Relaxed structures from a DFT study of the aqueous equilibrium [Ce(H2O)9]⁴⁺ ⇌ [Ce(OH)(H2O)7]³⁺ + H2O + H⁺

They can include metastable forms and fragments. Learned potentials proposed many of the starting structures.

A dissolved species (1 Ce, 18 H and 9 O atoms, charge +4, singlet), relaxed in B3LYP-D4 in a continuum of water:
28
pbc="F F F"
Ce -0.012 0.018 0.011
O 0.504 -1.76 -1.594
O -2.355 -0.024 -0.646
O -1.02 -2.139 0.602
O 1.268 1.326 1.667
O 1.559 -1.411 1.211
O -0.367 0.85 -2.255
O -0.646 2.366 0.062
O 2.141 0.665 -0.941
O -1.196 0.201 2.126
H 1.032 -2.499 -1.247
H 0.923 -1.494 -2.43
H -2.986 -0.461 -0.049
H -2.758 0.821 -0.908
H -1.454 -2.635 -0.113
H -1.612 -2.186 1.372
H 2 0.897 2.142
H 1.584 2.207 1.405
H 1.361 -2.363 1.188
H 2.505 -1.313 1.008
H 0.393 1.185 -2.761
H -0.888 0.302 -2.867
H -1.237 2.671 -0.647
H -1.008 2.71 0.897
H 2.472 0.15 -1.696
H 2.888 0.764 -0.326
H -0.922 0.948 2.685
H -2.169 0.206 2.104

A dissolved species (1 Ce, 16 H and 8 O atoms, charge +4, singlet), relaxed in B3LYP-D4 in a continuum of water:
25
pbc="F F F"
Ce -0.01 0.006 0.004
O -2.093 -1.195 0.018
O -0.023 -1.085 -2.139
O 1.462 1.213 -1.474
O -0.042 2.192 1.008
O -0.631 -0.343 2.304
O -1.581 1.331 -1.255
O 0.764 -2.234 0.422
O 2.114 0.149 1.134
H -2.73 -1.028 -0.699
H -2.047 -2.161 0.136
H 0.35 -0.664 -2.933
H -0.801 -1.597 -2.418
H 2.221 1.673 -1.073
H 1.047 1.84 -2.092
H 0.003 2.266 1.977
H 0.53 2.888 0.639
H 0.082 -0.41 2.964
H -1.293 -1.02 2.53
H -1.682 1.129 -2.202
H -1.55 2.3 -1.173
H 0.558 -2.648 1.278
H 0.623 -2.909 -0.265
H 2.275 0.929 1.694
H 2.454 -0.624 1.616

A dissolved species (1 Ce, 20 H and 10 O atoms, charge +4, singlet), relaxed in B3LYP-D4 in a continuum of water:
31
pbc="F F F"
Ce 0.017 -0.007 -0.018
O -2.054 -1.014 -1.134
O -1.953 0.581 1.357
O 0.423 -0.156 2.409
O -0.84 -2.142 0.92
O 2.357 0.866 0.431
O 0.397 -1.444 -1.983
O 1.188 1.092 -1.916
O 1.729 -1.752 0.512
O 0.198 2.346 0.765
O -1.493 1.639 -1.146
H -2.037 -1 -2.106
H -2.902 -0.615 -0.878
H -2.698 0.962 0.863
H -2.318 -0.126 1.915
H 1.269 -0.554 2.674
H 0.335 0.672 2.91
H -0.863 -2.214 1.889
H -1.725 -2.375 0.594
H 2.983 0.734 -0.301
H 2.798 0.519 1.225
H 0.1 -2.363 -1.866
H 1.33 -1.501 -2.251
H 1.362 2.038 -1.765
H 0.692 1.05 -2.752
H 2.556 -1.687 0.004
H 1.386 -2.649 0.356
H 1.08 2.543 1.123
H -0.45 2.638 1.429
H -1.088 2.52 -1.215
H -1.778 1.402 -2.045

A dissolved species (1 Ce, 18 H and 9 O atoms, charge +4, singlet), relaxed in B3LYP-D4 in a continuum of water:
28
pbc="F F F"
Ce 0.03 -0.003 -0.004
O 1.037 -1.208 1.858
O 1.755 -1.331 -1.081
O -0.586 -0.448 -2.335
O 0.605 1.847 -1.478
O -0.151 1.95 1.448
O -0.964 -2.233 -0.186
O -1.593 -0.493 1.778
O -2.137 0.958 -0.564
O 2.28 0.833 0.515
H 0.132 1.855 -2.328
H -2.464 -0.833 1.512
H -0.823 -2.832 0.568
H 0.535 2.634 1.36
H -2.682 1.302 0.164
H 2.509 0.977 1.45
H -1.498 -0.737 -2.512
H 0.449 -1.805 2.352
H 1.582 -2.275 -1.24
H -0.751 -2.744 -0.986
H 2.602 1.61 0.027
H 0.554 2.749 -1.116
H -2.152 1.631 -1.266
H -1.005 2.416 1.459
H 2.638 -1.268 -0.679
H -0.004 -1.027 -2.856
H 1.855 -1.701 1.678
H -1.754 0.178 2.463

A dissolved species with 12 outer waters (1 Ce, 42 H and 21 O atoms, charge +4, singlet), relaxed in B3LYP-D4 in a continuum of water:
64
pbc="F F F"
Ce 0.542 0.159 0.184
O 0.874 -0.765 2.38
O 2.179 -1.229 -0.861
O -0.355 -0.455 -1.945
O 1.813 1.639 -1.312
O 0.553 2.152 1.661
O -0.237 -2.211 0.265
O -1.651 0.16 1.235
O -1.01 1.835 -0.775
O 2.784 0.802 1.051
H 1.295 1.967 -2.085
H -2.052 -0.659 1.619
H -0.301 -2.608 1.166
H 1.212 2.794 1.302
H -1.33 2.559 -0.191
H 2.949 0.738 2.018
H -1.34 -0.364 -2.045
H 0.387 -1.534 2.762
H 2.044 -2.199 -1.054
H -1.131 -2.363 -0.142
H 3.577 0.44 0.593
H 2.085 2.447 -0.811
H -0.758 2.223 -1.643
H -0.303 2.642 1.668
H 3.145 -1.03 -0.838
H -0.081 -1.238 -2.486
H 1.525 -0.414 3.034
H -2.4 0.615 0.779
O -2.744 -2.652 -0.638
H -2.948 -3.47 -1.115
H -2.97 -1.905 -1.246
O -3.052 -0.365 -2.067
H -3.539 -0.244 -2.896
H -3.431 0.275 -1.418
O 0.054 2.623 -3.174
H 0.158 3.542 -3.467
H -0.178 2.118 -3.97
O -0.608 -2.928 2.885
H -1.578 -2.778 2.794
H -0.477 -3.787 3.312
O -1.778 3.543 1.218
H -1.724 4.512 1.211
H -2.619 3.33 1.653
O 2.851 0.425 3.777
H 3.538 -0.106 4.211
H 2.652 1.15 4.391
O -3.868 1.233 0.009
H -4.715 1.035 0.44
H -3.852 2.197 -0.101
O -3.011 -2.075 2.023
H -3.902 -1.952 2.383
H -3.119 -2.386 1.093
O 2.325 3.794 0.324
H 3.225 3.917 0.666
H 2.028 4.677 0.054
O 1.488 -3.756 -1.359
H 1.075 -3.521 -2.219
H 0.785 -3.549 -0.711
O 4.724 -0.373 -0.484
H 5.399 -0.966 -0.118
H 5.175 0.152 -1.164
O 0.276 -2.558 -3.558
H 0.855 -2.31 -4.297
H -0.512 -2.945 -3.974

A dissolved species with 12 outer waters (1 Ce, 42 H and 21 O atoms, charge +4, singlet), relaxed in B3LYP-D4 in a continuum of water:
64
pbc="F F F"
Ce 0.187 -0.032 -0.234
O 1.242 -1.032 1.741
O 2.022 -1.311 -1.179
O -0.426 -0.562 -2.501
O 0.743 1.807 -1.783
O -0.138 2.004 1.075
O -0.651 -2.357 -0.331
O -1.415 -0.545 1.49
O -2.065 0.811 -0.865
O 2.394 0.938 0.256
H -0.032 2.071 -2.336
H -2.311 -0.831 1.165
H -0.55 -2.818 0.537
H 0.333 2.792 0.692
H -2.469 1.358 -0.154
H 2.577 1.636 0.94
H -1.259 -1.103 -2.581
H 0.775 -1.85 2.034
H 1.749 -2.182 -1.566
H -0.178 -2.904 -1.003
H 2.92 1.175 -0.523
H 1.046 2.618 -1.318
H -2.033 1.374 -1.675
H -1.094 2.257 1.174
H 2.735 -1.508 -0.523
H 0.206 -0.941 -3.159
H 2.18 -1.292 1.582
H -1.57 0.017 2.291
O 0.786 1.803 3.657
H 0.478 1.8 2.72
H 1.163 0.919 3.791
O -2.788 2.338 1.347
H -3.194 3.216 1.401
H -2.772 1.974 2.259
O 1.052 -1.845 -4.412
H 0.598 -1.899 -5.268
H 1.964 -1.587 -4.621
O -2.559 -2.182 -2.518
H -3.432 -1.761 -2.511
H -2.39 -2.434 -1.592
O 0.91 -3.532 -2.254
H 1.337 -4.401 -2.29
H 0.92 -3.165 -3.166
O -1.978 1.032 3.641
H -2.392 0.623 4.417
H -1.102 1.36 3.937
O -3.813 -1.149 0.453
H -3.599 -0.697 -0.382
H -3.941 -2.08 0.21
O -0.154 -3.361 2.169
H 0.334 -4.193 2.275
H -0.882 -3.403 2.81
O 1.378 3.915 -0.045
H 1.108 4.845 -0.07
H 2.064 3.838 0.653
O 3.742 -1.81 0.9
H 4.055 -2.712 1.073
H 4.512 -1.236 1.034
O 2.888 2.896 2.05
H 3.791 2.972 2.397
H 2.318 2.663 2.815
O -1.612 2.372 -3.068
H -1.773 2.005 -3.952
H -1.936 3.286 -3.102

A dissolved species with 12 outer waters (1 Ce, 42 H and 21 O atoms, charge +4, singlet), relaxed in B3LYP-D4 in a continuum of water:
64
pbc="F F F"
Ce -0.015 0.143 0.211
O 0.966 -1.133 2.13
O 1.883 -0.912 -0.919
O -0.576 -0.359 -2.032
O 0.542 2.087 -1.133
O -0.328 2.014 1.809
O -0.72 -2.199 -0.121
O -1.739 -0.636 1.762
O -2.116 1.308 -0.282
O 2.197 0.956 0.952
H 0.208 2.185 -2.063
H -2.6 -0.79 1.31
H -0.662 -2.777 0.674
H 0.468 2.274 2.331
H -2.889 0.737 -0.06
H 2.251 1.426 1.819
H -1.504 -0.61 -2.277
H 0.495 -1.989 2.286
H 1.629 -1.705 -1.449
H -0.237 -2.649 -0.851
H 2.707 1.494 0.303
H 1.493 2.349 -1.16
H -2.296 1.618 -1.209
H -1.013 1.835 2.492
H 2.546 -1.226 -0.258
H -0.024 -0.303 -2.85
H 1.898 -1.379 1.909
H -1.907 -0.087 2.571
O -3.185 -0.75 -2.554
H -3.259 0.197 -2.818
H -3.507 -1.271 -3.305
O -2.789 1.946 -2.825
H -3.382 2.696 -2.985
H -1.935 2.162 -3.274
O 1.93 2.23 3.31
H 2.412 2.945 3.752
H 1.643 1.585 3.999
O 3.235 2.531 -1.016
H 3.789 2.165 -1.724
H 3.61 3.402 -0.81
O -0.253 2.353 -3.712
H 0.175 1.57 -4.127
H 0.057 3.131 -4.2
O -0.379 -3.5 2.275
H 0.121 -4.327 2.361
H -1.136 -3.587 2.876
O 0.888 -3.147 -2.149
H 1.35 -3.998 -2.088
H 0.589 -3.076 -3.069
O 3.432 -1.85 1.158
H 3.68 -2.787 1.177
H 4.227 -1.364 1.429
O -3.924 -0.728 0.106
H -4.871 -0.614 0.271
H -3.822 -0.894 -0.86
O -1.777 0.982 3.89
H -2.47 1.163 4.542
H -0.971 0.691 4.381
O 0.737 0.164 4.599
H 1.033 -0.375 5.348
H 0.869 -0.388 3.793
O 0.846 -0.093 -4.316
H 1.81 -0.197 -4.259
H 0.571 -0.64 -5.069

A dissolved species with 12 outer waters (1 Ce, 42 H and 21 O atoms, charge +4, singlet), relaxed in B3LYP-D4 in a continuum of water:
64
pbc="F F F"
Ce 0.023 -0.012 0.01
O 1.086 -1.234 1.903
O 1.675 -1.487 -1.12
O -0.687 -0.49 -2.252
O 0.574 1.78 -1.552
O 0.009 2.02 1.386
O -1.036 -2.211 -0.01
O -1.501 -0.324 1.871
O -2.176 1.018 -0.495
O 2.276 0.721 0.419
H -0.192 2.045 -2.116
H -2.417 -0.582 1.584
H -1.015 -2.666 0.866
H 0.596 2.721 1.018
H -2.449 1.67 0.195
H 2.505 0.886 1.371
H -1.256 -1.254 -2.51
H 0.503 -1.947 2.255
H 1.255 -2.302 -1.485
H -0.631 -2.838 -0.661
H 2.815 1.344 -0.127
H 0.892 2.604 -1.106
H -2.168 1.503 -1.355
H -0.892 2.423 1.464
H 2.385 -1.789 -0.503
H 0.05 -0.454 -2.918
H 1.933 -1.67 1.639
H -1.619 0.314 2.615
O -0.674 -3.257 2.499
H -0.356 -4.166 2.624
H -1.36 -3.125 3.173
O 3.846 2.554 -0.85
H 3.949 2.525 -1.815
H 4.748 2.606 -0.496
O -2.599 2.747 1.574
H -2.681 2.389 2.487
H -2.943 3.652 1.588
O -1.774 2.403 -2.828
H -1.99 1.991 -3.68
H -2.055 3.329 -2.906
O 1.55 3.808 -0.023
H 1.408 4.754 -0.176
H 2.488 3.616 -0.247
O 1.537 -0.408 -3.774
H 1.63 -1.082 -4.465
H 2.001 -0.777 -2.999
O 3.379 -2.305 0.859
H 4.213 -1.839 1.029
H 3.585 -3.25 0.942
O 2.667 0.822 3.083
H 2.237 1.578 3.512
H 2.003 0.107 3.106
O -3.946 -0.8 0.819
H -4.068 -1.705 0.491
H -3.633 -0.291 0.047
O -2.046 -2.647 -3.253
H -2.224 -2.567 -4.203
H -2.876 -2.965 -2.862
O 0.178 -3.618 -1.98
H 0.339 -4.573 -1.948
H -0.557 -3.468 -2.617
O -2.177 1.38 3.909
H -2.827 0.997 4.519
H -1.508 1.798 4.475

A dissolved species with 12 outer waters (1 Ce, 40 H and 20 O atoms, charge +4, singlet), relaxed in B3LYP-D4 in a continuum of water:
61
pbc="F F F"
Ce -0.851 0.582 0.543
O -3.026 -0.49 0.525
O -1.091 -0.532 -1.583
O 0.705 1.681 -0.874
O -0.704 2.707 1.685
O -1.65 0.134 2.841
O -2.266 2.073 -0.73
O -0.192 -1.63 0.921
O 1.167 0.568 1.825
H -3.619 -0.193 -0.207
H -3.04 -1.486 0.515
H -0.435 -0.288 -2.286
H -1.159 -1.523 -1.589
H 1.586 2.067 -0.608
H 0.825 1.307 -1.786
H 0.212 3.046 1.844
H -1.252 3.456 1.344
H -1.007 0.422 3.51
H -1.785 -0.835 2.993
H -3.11 1.7 -1.084
H -2.444 2.982 -0.385
H -0.566 -2.145 1.68
H 0.462 -2.164 0.409
H 1.609 1.433 2.011
H 1.866 -0.117 1.643
O -2.381 4.487 0.499
H -3.174 4.784 0.974
H -2.037 5.272 0.043
O 1.945 3.133 2.059
H 2.443 3.557 2.774
H 2.517 3.139 1.255
O 4.298 0.208 -0.67
H 5.265 0.144 -0.675
H 3.995 -0.317 0.111
O -2.977 -3.182 0.473
H -3.788 -3.654 0.231
H -2.327 -3.353 -0.25
O 0.897 0.31 -3.163
H 0.895 0.617 -4.081
H 1.669 -0.304 -3.051
O 2.888 -1.358 -2.442
H 3.452 -1.795 -3.098
H 3.494 -0.8 -1.891
O 1.593 -2.927 -0.625
H 2.072 -2.435 -1.343
H 2.017 -3.796 -0.551
O -1.087 -3.239 -1.544
H -0.135 -3.333 -1.32
H -1.216 -3.714 -2.38
O 3.047 -1.262 1.254
H 3.475 -1.712 1.999
H 2.622 -1.965 0.718
O -4.447 0.657 -1.504
H -5.357 0.961 -1.359
H -4.441 0.256 -2.388
O -1.752 -2.601 2.839
H -1.621 -3.263 3.534
H -2.33 -3.006 2.151
O 3.133 2.64 -0.317
H 3.669 1.815 -0.447
H 3.45 3.28 -0.972

A dissolved species with 12 outer waters (1 Ce, 40 H and 20 O atoms, charge +4, singlet), relaxed in B3LYP-D4 in a continuum of water:
61
pbc="F F F"
Ce -0.097 0.361 0.598
O -2.231 -0.655 0.732
O -0.438 -0.569 -1.641
O 1.174 1.678 -0.874
O 0.124 2.502 1.779
O -0.307 -0.174 2.898
O -1.816 1.92 -0.135
O 0.582 -1.945 0.778
O 2.239 0.244 1.354
H -2.895 -0.514 -0.009
H -2.199 -1.633 0.904
H 0.426 -0.669 -2.128
H -0.848 -1.474 -1.654
H 2.074 1.357 -1.134
H 0.77 2.222 -1.609
H 1.026 2.62 2.167
H -0.019 3.278 1.191
H 0.446 -0.693 3.274
H -1.169 -0.536 3.26
H -2.135 1.741 -1.043
H -1.53 2.871 -0.142
H -0.181 -2.519 1.03
H 0.997 -2.397 -0.007
H 2.538 1.1 1.754
H 2.32 -0.421 2.082
O -0.106 3.174 -2.639
H 0.302 3.437 -3.478
H -0.865 2.587 -2.869
O -3.987 -0.285 -1.224
H -3.498 0.202 -1.919
H -4.243 -1.125 -1.636
O 2.042 -1.387 3.544
H 2.115 -2.352 3.467
H 2.521 -1.153 4.355
O 1.484 -3.271 -1.375
H 1.796 -2.577 -2.005
H 2.19 -3.931 -1.307
O 3.538 0.419 -1.147
H 3.409 0.179 -0.206
H 4.418 0.82 -1.216
O -0.639 4.325 -0.173
H -1.129 5.16 -0.121
H -0.385 4.2 -1.114
O -2.652 -1.001 3.817
H -2.656 -1.873 4.243
H -3.193 -1.113 3.017
O -1.236 -3.18 -1.69
H -0.292 -3.461 -1.704
H -1.646 -3.559 -2.482
O -1.784 -3.275 0.961
H -1.76 -3.497 0
H -2.213 -4.008 1.426
O 2.723 2.614 2.581
H 2.983 2.585 3.515
H 3.263 3.314 2.179
O -2.114 1.226 -2.859
H -2.444 1.094 -3.761
H -1.484 0.492 -2.671
O 1.944 -1.033 -2.818
H 2.109 -0.931 -3.768
H 2.639 -0.515 -2.349

A dissolved species with 12 outer waters (1 Ce, 40 H and 20 O atoms, charge +4, singlet), relaxed in B3LYP-D4 in a continuum of water:
61
pbc="F F F"
Ce 0.728 -0.22 0.313
O -1.481 -0.969 0.727
O 0.778 -0.951 -1.972
O 2.403 1.174 -0.599
O 0.437 1.753 1.576
O 0.555 -0.91 2.624
O -0.675 1.244 -0.943
O 0.88 -2.703 0.194
O 2.913 -0.806 1.188
H -2.259 -0.814 0.123
H -1.562 -1.875 1.112
H 1.054 -0.266 -2.637
H -0.123 -1.26 -2.259
H 3.279 0.78 -0.832
H 2.225 1.952 -1.199
H -0.426 1.778 2.078
H 0.499 2.608 1.053
H 1.106 -1.676 2.911
H -0.319 -0.952 3.088
H -0.923 1.146 -1.896
H -1.472 1.633 -0.49
H 0.155 -3.151 0.697
H 0.832 -3.042 -0.714
H 3.668 -0.812 0.554
H 2.958 -1.611 1.758
O 4.681 -0.286 -0.814
H 4.811 -0.892 -1.561
H 5.556 0.091 -0.627
O -2.924 2.054 0.252
H -3.272 2.949 0.119
H -2.706 1.977 1.213
O -1.413 1.012 -3.568
H -2.162 1.519 -3.916
H -1.695 0.069 -3.527
O -3.529 -0.39 -0.86
H -3.525 0.548 -0.557
H -4.381 -0.761 -0.583
O -1.775 -1.544 -2.731
H -2.089 -2.36 -3.148
H -2.463 -1.275 -2.084
O 1.808 3.156 -2.247
H 2.556 3.689 -2.558
H 1.61 2.508 -2.969
O 0.65 4.007 0.18
H 0.946 3.769 -0.725
H -0.214 4.43 0.062
O -1.958 1.709 2.796
H -2.023 0.822 3.224
H -2.136 2.358 3.493
O -1.287 -3.525 1.633
H -1.867 -4.234 1.313
H -1.167 -3.692 2.582
O 1.244 1.016 -3.814
H 0.273 1.086 -3.979
H 1.657 0.821 -4.67
O -1.86 -0.84 3.848
H -1.881 -0.941 4.813
H -2.508 -1.478 3.506
O 2.479 -2.81 2.983
H 3.002 -2.892 3.797
H 2.334 -3.718 2.673

A dissolved species with 12 outer waters (1 Ce, 40 H and 20 O atoms, charge +4, singlet), relaxed in B3LYP-D4 in a continuum of water:
61
pbc="F F F"
Ce 0.363 0.01 0.07
O -1.802 -0.859 0.166
O -0.044 -0.799 -2.205
O 1.709 1.269 -1.502
O 0.873 1.937 1.405
O 0.041 -0.523 2.345
O -1.165 1.756 -0.553
O 0.814 -2.372 0.169
O 2.722 -0.234 0.748
H -2.646 -0.322 0.113
H -2.037 -1.828 0.142
H 0.724 -0.727 -2.843
H -0.321 -1.754 -2.227
H 2.144 2.039 -1.063
H 1.219 1.662 -2.275
H 1.166 1.904 2.349
H 1.45 2.608 0.951
H 0.872 -0.662 2.869
H -0.689 -1.061 2.749
H -1.619 1.537 -1.407
H -0.779 2.66 -0.692
H 0.436 -2.871 0.941
H 0.5 -2.866 -0.625
H 2.785 -0.39 1.728
H 3.138 -1.003 0.325
O -1.84 -2.031 3.53
H -2.755 -1.946 3.216
H -1.885 -1.942 4.495
O -1.918 1.018 -3.043
H -2.757 0.777 -3.464
H -1.413 0.185 -2.903
O 0.324 2.525 -3.466
H -0.533 2.049 -3.557
H 0.675 2.643 -4.362
O -2.327 -3.482 0.073
H -1.76 -3.821 0.808
H -3.222 -3.818 0.232
O 2.294 3.565 -0.16
H 3.002 4.198 0.032
H 1.544 4.062 -0.567
O -0.074 4.142 -1.308
H -0.621 4.937 -1.396
H 0.054 3.787 -2.219
O -4.033 0.565 0.069
H -4.605 0.315 -0.675
H -3.765 1.478 -0.123
O 2.029 -0.657 -3.874
H 1.788 -0.381 -4.773
H 2.57 0.071 -3.529
O -0.467 -3.865 2.027
H -0.905 -3.349 2.741
H -0.115 -4.671 2.434
O 1.794 2.028 3.989
H 2.416 2.761 4.125
H 1.116 2.138 4.677
O -0.558 -3.407 -1.962
H -1.336 -3.62 -1.394
H -0.454 -4.126 -2.604
O 2.497 -0.521 3.408
H 2.959 -1.094 4.037
H 2.428 0.376 3.811
